Relaxed point defects in LaFSe (P63/mmc)

Each is one defect in a periodic cell, named by the atoms that it adds and removes. Nearby atoms may have rearranged, and its site needn't be the most stable one. Unless it was free, the lattice is the bulk crystal's, which may come from another functional.

One F vacancy (F15La16Se16, charge +1), relaxed in r2SCAN:
47
Lattice="-6.3344 -3.6572 -8.247 -6.3344 -3.6572 8.247 -10.5573 3.6572 0" pbc="T T T"
F -8.483 -2.46 -6.217
F -12.668 -2.435 -6.209
La -14.768 -1.212 -6.191
La -10.564 -1.221 -6.197
Se -10.574 -3.667 -4.139
Se -6.344 -3.561 -4.053
Se -12.644 -0.006 -4.132
Se -8.368 -0.054 -4.049
La -10.589 -6.091 -2.065
F -12.687 -4.887 -2.064
La -12.68 -2.468 -2.06
La -8.57 -2.511 -2.061
La -16.889 -2.408 -2.067
F -19.031 -1.248 -2.067
F -14.761 -1.243 -2.068
F -10.595 -1.229 -2.063
La -14.652 1.155 -2.065
La -10.529 1.207 -2.058
F -12.621 2.435 -2.065
Se -6.34 -3.564 -0.081
Se -8.369 -0.055 -0.081
Se -4.309 -0.05 -0.093
Se -14.794 -3.658 0.01
Se -10.575 -3.668 0.009
Se -18.997 -3.634 0.003
Se -12.648 -0.003 0.004
Se -10.563 3.648 0.011
La -6.346 -1.227 2.046
F -14.778 1.218 2.04
La -12.682 -4.882 2.065
F -8.483 -2.459 2.085
F -21.111 -2.439 2.079
F -16.874 -2.428 2.059
F -12.67 -2.435 2.076
La -19.008 -1.223 2.062
La -14.774 -1.215 2.057
La -10.563 -1.218 2.061
F -10.54 1.229 2.059
La -12.67 2.433 2.052
Se -16.899 -0.01 4.107
Se -12.663 0.018 4.114
Se -8.455 -0.002 4.107
Se -10.643 -3.708 4.209
La -8.453 -2.442 6.185
La -12.662 -2.301 6.189
F -14.791 -1.191 6.184
F -10.539 -1.178 6.183

One Se vacancy (F16La16Se15, charge +2), loosely relaxed in r2SCAN:
47
Lattice="-6.3344 -3.6572 -8.247 -6.3344 -3.6572 8.247 -10.5573 3.6572 0" pbc="T T T"
F -8.206 -2.578 -6.439
F -12.626 -2.45 -6.163
La -10.515 -1.241 -6.244
La -14.693 -1.26 -6.063
Se -10.566 -3.646 -4.127
Se -16.87 0.011 -4.087
Se -8.445 -0.007 -4.125
Se -12.706 0.059 -4.127
La -21.032 -2.395 -2.175
La -10.57 1.118 -2.189
F -10.572 -1.263 -2.097
F -18.979 -1.207 -2.064
La -12.669 -2.485 -2.014
La -16.871 -2.416 -2.046
La -8.417 -2.436 -2.049
F -14.744 -1.23 -2.045
F -6.325 -1.19 -2.039
La -14.764 1.224 -2.018
F -12.667 -5.152 -1.824
F -12.372 2.604 -1.73
Se -19.012 -3.671 0.001
Se -14.76 -3.687 -0.002
Se -10.571 -3.655 0.001
Se -16.892 -0.006 -0.002
Se -12.653 -0.009 -0.006
Se -8.466 0.029 -0.003
Se -4.215 0.011 -0.008
F -10.844 -6.26 1.734
F -10.557 1.493 1.816
F -16.901 -2.476 2.037
F -8.482 -2.436 2.038
La -19.017 -1.231 2.015
La -14.811 -1.229 2.042
La -10.553 -1.179 2.01
La -6.364 -1.246 2.03
F -4.249 -2.454 2.055
F -12.652 -2.394 2.094
La -12.651 -4.776 2.186
La -2.195 -1.266 2.166
Se -10.52 -3.721 4.122
Se -16.911 -0.015 4.079
Se -12.662 -0.012 4.122
Se -8.447 -0.003 4.121
La -8.532 -2.4 6.06
La -12.711 -2.424 6.236
F -10.601 -1.211 6.158
F -15.011 -1.085 6.425

One La vacancy (F16La15Se16, charge -3), relaxed in r2SCAN:
47
Lattice="-6.3344 -3.6572 -8.247 -6.3344 -3.6572 8.247 -10.5573 3.6572 0" pbc="T T T"
F -8.593 -2.52 -6.186
F -12.651 -2.425 -6.186
La -14.804 -1.168 -6.182
La -10.487 -1.207 -6.178
Se -14.743 -3.662 -4.114
Se -10.598 -3.684 -4.083
Se -16.892 -0.1 -4.088
Se -12.653 -0.029 -4.106
Se -8.539 0.059 -4.082
La -4.245 -2.43 -2.158
La -16.88 -2.431 -2.07
La -8.45 -2.437 -2.112
F -14.751 -1.2 -2.063
F -6.343 -1.219 -2.145
La -10.555 1.223 -2.069
F -12.682 2.428 -2.082
La -10.567 -6.087 -1.983
F -12.674 -4.88 -1.983
La -12.673 -2.457 -1.98
F -19.012 -1.23 -2.042
F -10.574 -1.222 -2.047
Se -10.464 -3.6 -0.05
Se -18.983 -3.683 -0.02
Se -14.868 -3.605 -0.04
Se -6.323 -3.618 -0.013
Se -12.686 0.033 -0.022
Se -8.416 -0.004 -0.014
Se -4.268 -0.021 -0.043
Se -10.556 3.549 -0.042
La -8.531 -4.877 2.073
F -20.995 -2.514 2.06
F -16.937 -2.403 2.057
F -8.435 -2.428 2.061
F -4.206 -2.427 2.06
F -12.677 -2.292 2.061
La -14.751 -1.262 2.066
La -10.604 -1.285 2.061
La -6.33 -1.214 2.068
La -2.069 -1.161 2.063
F -10.551 1.17 2.063
Se -6.325 -3.625 4.134
Se -12.683 0.034 4.142
Se -10.466 -3.6 4.171
La -12.67 -2.447 6.092
La -8.448 -2.439 6.218
F -14.748 -1.198 6.185
F -10.574 -1.219 6.163

One La vacancy (F16La15Se16, charge -2, atomic moments summing to 0.6 μB), relaxed in r2SCAN:
47
Lattice="-6.3344 -3.6572 -8.247 -6.3344 -3.6572 8.247 -10.5573 3.6572 0" pbc="T T T"
F -8.608 -2.529 -6.187
F -12.661 -2.427 -6.188
La -14.806 -1.175 -6.182
La -10.5 -1.218 -6.184
Se -14.745 -3.674 -4.111
Se -10.601 -3.68 -4.082
Se -16.892 -0.084 -4.098
Se -12.65 -0.031 -4.1
F -6.337 -1.214 -2.159
La -16.879 -2.431 -2.066
La -8.445 -2.428 -2.123
La -4.237 -2.43 -2.138
F -14.751 -1.201 -2.064
F -2.122 -1.222 -2.084
La -10.556 1.224 -2.064
La -10.559 -6.088 -2
F -12.666 -4.876 -1.968
F -8.451 -4.872 -2.047
La -12.669 -2.451 -1.992
F -10.568 -1.22 -2.043
Se -18.982 -3.684 -0.026
Se -14.857 -3.611 -0.027
Se -10.472 -3.603 -0.032
Se -6.334 -3.616 -0.018
Se -12.691 0.038 -0.026
Se -8.419 -0.007 -0.015
Se -4.267 -0.023 -0.046
Se -10.554 3.556 -0.032
La -8.522 -4.886 2.068
F -20.985 -2.521 2.061
F -16.937 -2.408 2.054
F -8.439 -2.432 2.06
F -12.677 -2.279 2.06
La -14.758 -1.262 2.06
La -10.606 -1.274 2.052
La -6.332 -1.216 2.065
La -2.085 -1.165 2.062
F -14.769 1.222 2.06
F -10.555 1.172 2.067
Se -6.332 -3.627 4.134
Se -12.682 0.033 4.147
Se -14.868 -3.601 4.155
Se -10.473 -3.605 4.154
La -12.666 -2.438 6.115
La -8.434 -2.437 6.238
F -14.751 -1.199 6.183
F -10.557 -1.225 6.167

One interstitial F atom (F17La16Se16, charge +1), loosely relaxed in r2SCAN:
49
Lattice="-6.3344 -3.6572 -8.247 -6.3344 -3.6572 8.247 -10.5573 3.6572 0" pbc="T T T"
La -10.576 -1.223 -6.253
F -12.67 -2.447 -6.204
F -8.468 -2.426 -6.228
La -14.785 -1.213 -6.227
Se -10.553 -3.649 -4.154
Se -6.343 -3.639 -4.163
Se -12.68 -0.008 -4.136
F -6.346 -1.113 -2.27
La -16.891 -2.486 -2.197
La -8.46 -2.361 -2.168
La -4.227 -2.356 -2.159
La -10.527 -6.044 -2.051
F -12.644 -4.832 -2.067
F -10.567 -1.195 -2.093
F -2.122 -1.2 -2.101
La -10.557 1.254 -2.07
F -8.36 -4.778 -2.017
La -12.69 -2.401 -2.042
F -14.859 -1.118 -2.033
F -6.333 -2.671 -0.494
Se -4.235 0.017 -0.052
Se -19.014 -3.652 -0.009
Se -14.768 -3.642 -0.018
Se -10.528 -3.628 -0.014
Se -12.686 0.016 -0.015
Se -8.429 0.022 -0.048
Se -16.889 -0.753 0.37
F -4.272 -2.456 1.947
F -16.894 -2.369 1.914
F -8.362 -2.447 1.938
La -12.702 -4.872 2.01
La -10.506 -1.2 2.003
La -6.309 -1.202 2.045
La -2.12 -1.202 2.013
F -10.55 1.228 2.022
F -10.622 -6.098 2.053
F -12.601 -2.441 2.07
La -8.591 -4.879 2.246
La -14.635 -1.224 2.239
Se -14.839 -3.64 4.078
Se -10.555 -3.579 4.113
Se -6.327 -3.63 4.138
Se -8.414 0.012 4.083
Se -12.642 0.062 4.109
F -14.773 -1.182 6.143
La -12.672 -2.375 6.179
La -8.407 -2.409 6.183
F -10.538 -1.212 6.154
Se -6.338 -3.643 8.224

One interstitial F atom (F17La16Se16, charge -1), relaxed in r2SCAN:
49
Lattice="-6.3344 -3.6572 -8.247 -6.3344 -3.6572 8.247 -10.5573 3.6572 0" pbc="T T T"
F -12.651 -2.455 -6.186
F -8.454 -2.425 -6.195
La -14.799 -1.206 -6.18
La -10.554 -1.231 -6.189
F -16.846 0.008 -6.188
Se -14.786 -3.627 -4.135
Se -10.508 -3.65 -4.133
Se -12.68 -0.034 -4.141
Se -8.416 -0.034 -4.138
Se -6.347 -3.661 -3.641
F -12.662 -4.819 -2.175
La -21.125 -2.448 -2.15
La -10.552 1.227 -2.164
F -12.715 2.405 -2.194
La -12.651 -2.435 -2.065
F -10.554 -1.221 -2.064
La -16.888 -2.432 -1.97
La -8.432 -2.445 -1.963
F -14.722 -1.25 -1.96
La -14.793 1.207 -1.979
F -19.047 -1.254 -1.936
F -6.327 -1.159 -1.948
Se -19.017 -3.694 0.012
Se -14.753 -3.685 0.005
Se -10.584 -3.66 0.011
Se -12.636 0.027 0.004
Se -8.458 0.036 0.009
Se -4.178 0.005 0.005
Se -16.883 -0.003 0.096
La -12.657 -4.916 2.043
F -16.881 -2.462 2.058
F -21.058 -2.414 2.056
F -12.67 -2.429 2.056
F -8.453 -2.425 2.06
La -18.987 -1.215 2.059
La -14.759 -1.216 2.056
La -10.56 -1.223 2.06
La -6.311 -1.213 2.062
F -14.744 1.232 2.059
F -10.547 1.187 2.064
La -12.601 2.469 2.056
Se -16.882 -0.004 4.022
Se -10.592 -3.661 4.104
Se -12.639 0.025 4.112
La -8.437 -2.447 6.088
F -14.722 -1.249 6.071
La -12.653 -2.435 6.183
F -10.555 -1.223 6.181
Se -16.901 -0.01 7.759

One interstitial La atom (F16La17Se16, charge +3), loosely relaxed in r2SCAN:
49
Lattice="-6.3344 -3.6572 -8.247 -6.3344 -3.6572 8.247 -10.5573 3.6572 0" pbc="T T T"
F -12.677 -2.461 -6.143
F -8.42 -2.422 -6.097
La -10.514 -1.208 -6.147
La -14.759 -1.343 -5.905
Se -10.553 -3.407 -4.183
Se -12.694 -0.001 -4.085
Se -14.677 -3.751 -4.033
Se -16.96 -0.06 -4.023
F -12.25 -5.139 -2.026
La -16.882 -2.487 -2.014
La -12.647 -2.46 -2.035
La -8.464 -2.432 -2.023
F -19.415 -1.479 -2.024
F -14.783 -1.275 -2.017
F -10.559 -1.203 -2.033
F -6.363 -1.225 -2.026
La -14.796 1.187 -2.02
La -10.596 1.207 -2.017
F -12.702 2.401 -2.021
La -21.134 -2.454 -0.472
Se -14.671 -3.754 -0.013
Se -16.96 -0.053 -0.018
Se -12.689 -0.002 0.038
Se -4.219 -0.046 0.04
Se -8.452 0.109 -0.007
Se -18.766 -3.813 0.14
Se -10.553 -3.386 0.13
Se -10.808 3.491 0.119
F -21.171 -2.48 1.904
La -14.756 -1.354 1.852
La -6.421 -1.163 1.867
La -12.628 2.443 2.03
F -12.677 -2.46 2.102
F -16.85 -2.448 2.053
F -8.42 -2.424 2.057
La -10.503 -1.204 2.104
F -10.514 1.211 2.148
La -18.964 -1.213 2.167
F -14.831 1.168 2.3
La -12.758 -4.815 2.351
Se -17.145 -0.162 4.085
Se -12.41 -0.156 4.069
Se -10.55 -3.699 4.164
Se -14.795 -3.541 4.218
La -14.788 1.177 4.677
La -8.46 -2.495 6.224
La -12.653 -2.446 6.229
F -10.529 -1.259 6.236
F -14.78 -0.762 6.23

F in place of one Se atom (F17La16Se15, charge +1), loosely relaxed in r2SCAN:
48
Lattice="-6.3344 -3.6572 -8.247 -6.3344 -3.6572 8.247 -10.5573 3.6572 0" pbc="T T T"
F -8.219 -2.567 -6.396
La -10.51 -1.239 -6.205
F -12.625 -2.451 -6.134
La -14.699 -1.264 -6.056
Se -10.543 -3.644 -4.105
Se -16.894 -0.007 -4.058
Se -12.677 0.043 -4.111
Se -8.464 -0.028 -4.121
F -12.664 -4.873 -2.04
La -21.165 -2.475 -2.032
La -8.461 -2.452 -2.02
La -16.904 -2.45 -2.022
La -12.655 -2.417 -2.017
La -4.24 -2.446 -2.018
F -19.041 -1.245 -2.01
F -14.768 -1.232 -2.025
F -10.568 -1.187 -2.039
F -6.343 -1.209 -2.022
La -10.553 1.272 -2.043
F -12.647 2.443 -1.962
Se -19.025 -3.691 0.026
Se -14.743 -3.687 0.026
Se -10.599 -3.663 0.032
Se -16.904 -0.012 0.019
Se -12.667 0.022 0.039
Se -8.453 0.039 0.031
Se -4.196 -0.018 0.038
F -21.341 -2.572 1.842
F -10.556 1.478 1.855
La -8.478 -4.896 2.024
F -16.904 -2.468 2.043
F -8.475 -2.438 2.048
La -10.549 -1.175 2.044
F -4.257 -2.458 2.104
F -12.66 -2.394 2.12
La -14.805 -1.235 2.06
La -6.358 -1.232 2.057
La -12.654 -4.778 2.194
La -2.19 -1.262 2.202
Se -10.52 -3.688 4.137
Se -16.92 -0.021 4.062
Se -12.647 0.004 4.145
Se -8.471 -0.008 4.131
La -8.384 -2.468 6.202
La -12.644 -2.447 6.23
F -14.767 -1.226 6.204
F -10.526 -1.249 6.213
F -16.846 0.013 7.294

F in place of one La atom (F17La15Se16, charge -2), loosely relaxed in r2SCAN:
48
Lattice="-6.3344 -3.6572 -8.247 -6.3344 -3.6572 8.247 -10.5573 3.6572 0" pbc="T T T"
F -8.666 -2.534 -6.28
La -14.882 -1.146 -6.287
La -10.579 -1.211 -6.194
F -12.861 -2.542 -6.09
Se -12.674 -0.164 -4.155
Se -10.658 -3.675 -4.121
Se -16.954 -0.183 -4.141
F -6.268 -1.13 -2.365
F -14.77 -1.403 -2.282
La -8.424 -2.421 -2.187
F -2.229 -1.182 -2.181
La -14.832 1.12 -2.248
La -10.622 1.242 -2.187
La -10.6 -6.082 -2.057
F -8.509 -4.878 -2.058
F -12.73 -4.852 -2.004
La -12.643 -2.462 -1.961
La -16.978 -2.444 -2.016
F -10.586 -1.212 -2.048
Se -10.494 -3.63 -0.118
Se -6.306 -3.635 -0.127
Se -8.416 0.036 -0.139
Se -12.79 0.052 -0.132
Se -10.575 3.492 -0.068
Se -19.08 -3.697 0.004
Se -14.889 -3.549 0.013
Se -4.369 -0.068 -0.05
La -10.693 -1.201 1.64
F -8.39 -2.456 1.763
F -21.107 -2.54 1.906
F -17.062 -2.371 2.047
F -12.683 -2.274 2.035
La -6.361 -1.295 1.957
F -14.801 1.195 2.027
F -10.599 1.179 1.96
La -14.813 -1.29 2.068
La -2.147 -1.175 2.08
La -8.674 -4.877 2.193
F -10.376 -4.964 4.053
Se -14.919 -3.614 4.1
Se -6.36 -3.617 4.111
Se -9.977 -2.628 4.122
Se -8.814 -0.48 4.106
Se -12.749 0.042 4.122
La -12.723 -2.377 6.091
F -14.804 -1.188 6.135
F -10.664 -1.178 6.418
La -8.411 -2.44 6.631

F in place of one La atom (F17La15Se16, charge -4), loosely relaxed in r2SCAN:
48
Lattice="-6.3344 -3.6572 -8.247 -6.3344 -3.6572 8.247 -10.5573 3.6572 0" pbc="T T T"
F -6.31 -3.598 -6.204
F -8.627 -2.451 -6.209
F -12.647 -2.414 -6.198
La -10.52 -1.182 -6.199
La -14.877 -1.076 -6.205
Se -10.568 -3.656 -4.109
Se -14.758 -3.606 -4.127
Se -12.688 -0.042 -4.132
Se -16.915 -0.097 -3.663
F -2.169 -1.241 -2.21
La -10.558 1.223 -2.212
La -10.579 -6.09 -2.077
F -12.671 -4.82 -2.083
La -4.253 -2.425 -2.083
F -10.583 -1.211 -2.073
F -6.341 -1.159 -2.072
La -12.666 -2.435 -1.99
La -8.45 -2.424 -2.04
F -14.709 -1.206 -1.975
F -8.506 -4.902 -1.933
La -16.89 -2.436 -1.948
Se -19.013 -3.705 -0.023
Se -14.833 -3.615 -0.023
Se -10.505 -3.57 -0.038
Se -8.427 0.045 -0.025
Se -4.237 0.003 -0.047
Se -12.658 0.076 -0.026
Se -6.324 -3.596 0.075
F -20.941 -2.434 2.032
F -16.943 -2.392 2.039
F -8.441 -2.368 2.047
F -4.179 -2.387 2.046
La -10.607 -1.253 2.043
La -1.98 -1.067 2.045
F -10.542 1.171 2.048
La -8.511 -4.818 2.052
F -12.684 -2.255 2.052
La -14.744 -1.222 2.057
La -6.307 -1.169 2.053
Se -6.326 -3.597 4.016
Se -14.853 -3.621 4.116
Se -10.499 -3.576 4.129
Se -12.648 0.084 4.119
La -12.656 -2.429 6.074
La -8.438 -2.432 6.136
F -14.694 -1.21 6.051
F -10.571 -1.216 6.16
Se -16.899 -0.114 7.743

F in place of one La atom (F17La15Se16, charge -3, atomic moments summing to 0.7 μB), loosely relaxed in r2SCAN:
48
Lattice="-6.3344 -3.6572 -8.247 -6.3344 -3.6572 8.247 -10.5573 3.6572 0" pbc="T T T"
F -12.721 -2.49 -6.236
F -8.646 -2.521 -6.226
La -14.841 -1.208 -6.236
La -10.551 -1.204 -6.219
F -3.95 -1.663 -4.256
Se -12.613 -0.226 -4.157
Se -10.637 -3.705 -4.117
Se -16.967 -0.159 -4.137
F -6.297 -1.156 -2.309
La -8.443 -2.43 -2.18
F -2.225 -1.194 -2.23
La -14.834 1.151 -2.169
La -10.629 1.223 -2.16
La -16.94 -2.426 -2.065
F -14.789 -1.256 -2.125
F -10.582 -1.227 -2.055
La -10.591 -6.088 -2.005
F -12.695 -4.87 -1.981
F -8.503 -4.881 -2.047
La -12.689 -2.464 -2.027
Se -10.498 -3.598 -0.092
Se -6.372 -3.614 -0.069
Se -8.431 0.007 -0.101
Se -4.32 -0.049 -0.072
Se -12.755 0.062 -0.11
Se -10.63 3.493 -0.091
Se -19.029 -3.703 -0.036
Se -14.885 -3.57 -0.019
F -21.097 -2.602 1.781
La -10.661 -1.189 1.78
F -8.464 -2.445 1.935
F -17.056 -2.369 2.046
F -4.266 -2.45 2.023
F -12.722 -2.23 1.984
La -14.833 -1.268 2.039
La -6.391 -1.253 2.013
La -2.145 -1.162 2.048
F -10.602 1.197 1.99
La -8.704 -4.906 2.18
Se -14.903 -3.589 4.107
Se -6.396 -3.613 4.114
Se -8.512 -0.092 4.099
Se -12.766 0.052 4.117
Se -10.429 -2.887 4.159
La -12.737 -2.379 6.123
F -14.825 -1.185 6.146
F -10.613 -1.163 6.302
La -8.434 -2.409 6.381

Se in place of one F atom (F15La16Se17, charge -1), loosely relaxed in r2SCAN:
48
Lattice="-6.3344 -3.6572 -8.247 -6.3344 -3.6572 8.247 -10.5573 3.6572 0" pbc="T T T"
F -12.667 -2.468 -6.353
La -14.804 -1.225 -6.19
La -10.528 -1.244 -6.194
F -8.38 -2.401 -6.026
Se -10.646 -3.709 -4.207
Se -12.659 -0.078 -4.171
Se -6.306 -3.636 -4.079
Se -8.408 0.012 -4.084
La -10.601 -6.093 -2.082
F -12.672 -4.878 -2.087
La -12.696 -2.479 -2.083
La -8.618 -2.534 -2.133
La -16.885 -2.424 -2.084
F -19.054 -1.261 -2.122
F -14.749 -1.273 -2.081
F -10.627 -1.244 -2.132
La -14.6 1.13 -2.092
La -10.538 1.212 -2.094
F -12.59 2.436 -2.126
Se -6.343 -1.216 -1.307
Se -12.658 -7.283 0.006
Se -14.754 -3.673 0.008
Se -10.585 -3.677 -0.016
Se -19.015 -3.63 -0.012
Se -12.648 -0.026 -0.007
Se -3.871 0.174 0.049
Se -16.906 -0.38 0.08
Se -8.792 0.174 0.078
La -6.344 -1.23 1.747
F -8.436 -2.442 1.941
F -4.248 -2.437 1.917
F -10.554 -6.094 2.075
La -12.646 -4.859 2.102
F -12.661 -2.431 2.071
La -18.993 -1.242 2.074
La -14.8 -1.248 2.06
La -10.557 -1.201 2.065
La -2.113 -1.19 2.06
F -16.891 -2.524 2.195
F -10.625 1.265 2.178
Se -10.536 -3.643 4.125
Se -6.331 -3.625 4.069
Se -8.423 -0.006 4.064
Se -12.716 0.057 4.081
La -8.421 -2.423 6.146
La -12.663 -2.241 6.133
F -10.523 -1.16 6.128
F -14.816 -1.166 6.155

Se in place of one La atom (F16La15Se17, charge +1), loosely relaxed in r2SCAN:
48
Lattice="-6.3344 -3.6572 -8.247 -6.3344 -3.6572 8.247 -10.5573 3.6572 0" pbc="T T T"
F -12.689 -2.454 -6.182
F -8.572 -2.503 -6.124
La -10.563 -1.277 -6.132
La -14.769 -1.207 -6.144
Se -10.616 -3.692 -4.127
Se -16.872 -0.081 -4.095
Se -12.637 -0.041 -4.072
La -8.314 -2.374 -2.27
La -21.141 -2.46 -2.167
La -12.688 -2.448 -2.174
F -12.714 -4.898 -2.099
La -16.995 -2.336 -2.118
F -6.287 -1.187 -2.115
La -10.541 1.065 -2.12
La -14.762 1.218 -2.058
F -14.8 -1.35 -1.953
F -12.541 2.433 -1.951
F -8.596 -4.763 -1.949
F -10.524 -1.411 -1.949
Se -18.999 -3.653 -0.024
Se -6.351 -3.665 -0.028
Se -12.666 -0.008 -0.022
Se -8.467 -0.009 -0.023
Se -4.238 -0.008 -0.02
Se -12.695 -7.003 0.141
Se -14.524 -3.815 0.138
Se -10.868 -3.842 0.139
Se -12.691 -4.893 1.198
F -8.547 -2.492 1.922
F -16.844 -2.493 1.964
La -6.384 -1.257 1.993
F -10.584 1.282 1.969
F -20.977 -2.533 2.125
F -4.234 -2.445 2.063
F -12.675 -2.286 2.142
La -19.005 -1.274 2.121
La -14.755 -1.21 2.122
La -10.61 -1.2 2.118
La -2.162 -1.186 2.118
Se -16.918 -0.02 4.089
Se -8.486 -0.003 4.094
Se -14.85 -3.598 4.161
Se -10.496 -3.63 4.171
Se -12.686 0.048 4.179
La -8.516 -2.487 6.044
La -12.656 -2.415 6.189
F -14.9 -1.171 6.301
F -10.499 -1.114 6.276

Se in place of one La atom (F16La15Se17, charge -1), loosely relaxed in r2SCAN:
48
Lattice="-6.3344 -3.6572 -8.247 -6.3344 -3.6572 8.247 -10.5573 3.6572 0" pbc="T T T"
La -14.734 -1.237 -6.297
F -12.638 -2.441 -6.195
La -10.504 -1.211 -6.151
F -8.559 -2.498 -6.14
Se -6.197 -3.508 -4.277
Se -10.581 -3.671 -4.098
Se -12.692 -0.018 -4.103
F -18.884 -1.188 -2.165
F -2.23 -1.12 -2.172
La -8.504 -2.39 -2.089
F -14.85 -1.201 -2.117
F -6.361 -1.222 -2.123
La -10.632 1.29 -2.07
La -10.514 -6.054 -2.019
F -12.627 -4.847 -1.981
La -16.852 -2.544 -2.037
La -12.673 -2.427 -2.044
F -10.605 -1.189 -2.025
La -14.778 1.206 -1.997
Se -18.884 -3.735 -0.123
Se -10.434 -3.593 -0.083
Se -14.846 -3.616 -0.025
Se -6.337 -3.626 -0.017
Se -12.704 0.036 -0.028
Se -8.432 -0.017 -0.007
Se -4.264 -0.008 -0.024
Se -10.579 3.565 -0.034
F -20.798 -2.626 1.84
F -16.917 -2.414 2.015
La -18.993 -1.232 1.951
La -10.607 -1.234 1.99
La -2.12 -1.174 1.994
F -8.494 -2.444 2.132
F -4.22 -2.435 2.061
F -12.679 -2.297 2.055
La -14.768 -1.245 2.088
La -6.347 -1.229 2.089
F -10.564 1.217 2.092
Se -12.517 -5.028 2.953
Se -10.7 -3.897 3.942
Se -6.362 -3.593 4.139
Se -12.648 0.039 4.126
Se -8.445 -0.009 4.128
Se -15.064 -3.467 4.235
F -10.528 -1.393 6.013
La -12.739 -2.447 6.116
F -14.762 -1.153 6.22
La -8.345 -2.382 6.346

Se in place of one La atom (F16La15Se17, charge -3), relaxed in r2SCAN:
48
Lattice="-6.3344 -3.6572 -8.247 -6.3344 -3.6572 8.247 -10.5573 3.6572 0" pbc="T T T"
La -14.707 -1.11 -6.337
F -8.598 -2.536 -6.235
F -12.614 -2.414 -6.191
La -10.462 -1.196 -6.186
Se -5.636 -2.593 -4.938
Se -12.643 0.047 -4.203
Se -10.653 -3.658 -4.068
Se -14.764 -3.588 -4.138
Se -7.057 -4.016 -3.815
La -4.267 -2.379 -2.242
F -6.391 -1.235 -2.186
F -14.856 -1.131 -2.201
F -2.146 -1.209 -2.135
F -10.655 -1.137 -2.091
La -10.575 1.275 -2.135
La -10.591 -6.069 -1.95
F -12.678 -4.842 -2.009
La -12.727 -2.406 -2.046
La -16.889 -2.512 -1.926
La -8.598 -2.361 -1.931
F -8.543 -4.93 -1.794
Se -18.863 -3.869 -0.105
Se -4.282 -0.02 -0.097
Se -12.715 0.05 -0.068
Se -10.578 3.551 -0.144
Se -14.81 -3.583 -0.04
Se -6.305 -3.585 0
Se -10.579 -3.459 -0.015
Se -8.43 0.066 -0.03
F -20.707 -2.413 1.507
La -2.129 -1.174 1.913
La -8.405 -4.747 2.008
F -16.901 -2.38 2.003
F -4.212 -2.405 2.049
F -8.406 -2.325 2.012
F -12.667 -2.229 2.102
La -14.734 -1.236 2.06
La -10.603 -1.18 2.054
La -6.307 -1.157 2.063
F -10.538 1.314 2.069
Se -6.305 -3.587 4.11
Se -10.356 -3.486 4.107
Se -14.894 -3.591 4.151
Se -12.701 0.062 4.155
La -12.669 -2.457 6.032
F -10.524 -1.244 6.109
La -8.421 -2.418 6.193
F -14.751 -1.177 6.153

Se in place of one La atom (F16La15Se17, charge -5), loosely relaxed in r2SCAN:
48
Lattice="-6.3344 -3.6572 -8.247 -6.3344 -3.6572 8.247 -10.5573 3.6572 0" pbc="T T T"
F -10.36 -3.528 -6.252
F -12.597 -2.366 -6.214
La -14.71 -1.18 -6.231
La -10.422 -1.125 -6.128
Se -7.851 -2.094 -5.552
Se -14.621 -3.665 -4.107
Se -12.586 -0.015 -4.126
Se -16.583 -0.412 -4.014
Se -10.743 -3.792 -3.699
F -6.351 -1.226 -2.478
La -8.398 -2.402 -2.428
La -14.749 1.233 -2.259
F -12.608 2.44 -2.194
F -10.494 -1.171 -2.076
La -16.808 -2.434 -1.989
F -18.922 -1.186 -2.048
La -10.516 1.286 -2.006
La -12.6 -2.465 -1.859
F -14.618 -1.201 -1.949
La -10.532 -6.036 -1.849
F -12.709 -4.912 -1.76
Se -4.312 -0.052 -0.549
Se -6.249 -3.536 -0.069
Se -8.305 0.014 -0.075
Se -18.896 -3.651 -0.019
Se -14.866 -3.596 -0.027
Se -10.351 -3.536 -0.011
Se -12.606 0.079 -0.023
Se -10.555 3.516 -0.013
La -8.469 -4.799 2.032
F -20.921 -2.508 2.019
F -16.903 -2.279 2.007
F -8.303 -2.35 2.02
F -12.633 -2.235 2.026
La -10.506 -1.269 2.026
La -14.707 -1.177 2.028
La -6.158 -1.113 2.019
F -10.428 1.124 2.04
F -14.683 1.252 2.034
La -12.526 2.499 2.141
Se -10.405 -3.573 4.01
Se -6.278 -3.525 4.128
Se -12.64 0.075 4.134
Se -14.996 -3.174 4.224
La -12.651 -2.411 5.99
La -8.441 -2.439 6.145
F -10.528 -1.17 6.056
F -14.7 -1.09 6.289

Se in place of one La atom (F16La15Se17, charge -2, atomic moments summing to 0.7 μB), loosely relaxed in r2SCAN:
48
Lattice="-6.3344 -3.6572 -8.247 -6.3344 -3.6572 8.247 -10.5573 3.6572 0" pbc="T T T"
La -14.789 -1.202 -6.274
F -8.586 -2.522 -6.205
F -12.656 -2.43 -6.221
La -10.484 -1.227 -6.217
Se -5.773 -1.384 -4.635
Se -17.027 -0.214 -4.151
Se -10.608 -3.675 -4.123
Se -12.699 -0.004 -4.142
Se -8.515 0.027 -4.084
La -16.887 -2.498 -2.057
La -8.515 -2.438 -2.053
La -4.307 -2.429 -2.137
F -19.009 -1.232 -2.052
F -14.801 -1.195 -2.125
F -10.604 -1.197 -2.087
F -2.195 -1.196 -2.138
La -10.607 1.253 -2.104
La -10.559 -6.087 -2.039
F -12.657 -4.869 -2.03
La -12.699 -2.443 -2.046
F -6.421 -1.215 -1.843
Se -18.958 -3.723 -0.08
Se -14.845 -3.611 -0.065
Se -10.495 -3.601 -0.083
Se -12.722 0.043 -0.089
Se -4.264 -0.007 -0.056
Se -10.57 3.56 -0.085
Se -16.871 -0.033 -0.031
Se -8.47 0.055 -0.028
La -8.446 -4.871 1.943
F -20.88 -2.563 1.893
La -10.61 -1.199 1.907
F -8.408 -2.409 1.954
F -4.24 -2.445 2.014
F -12.667 -2.265 2.017
La -14.739 -1.272 2.032
La -6.346 -1.213 2.044
La -2.134 -1.179 1.971
F -10.582 1.217 2.017
F -16.903 -2.441 2.057
Se -10.363 -3.368 4.022
Se -6.356 -3.628 4.094
Se -12.693 0.036 4.107
Se -8.434 -0.011 4.09
La -12.715 -2.417 6.137
F -10.566 -1.266 6.138
F -14.776 -1.194 6.139
La -8.394 -2.409 6.295
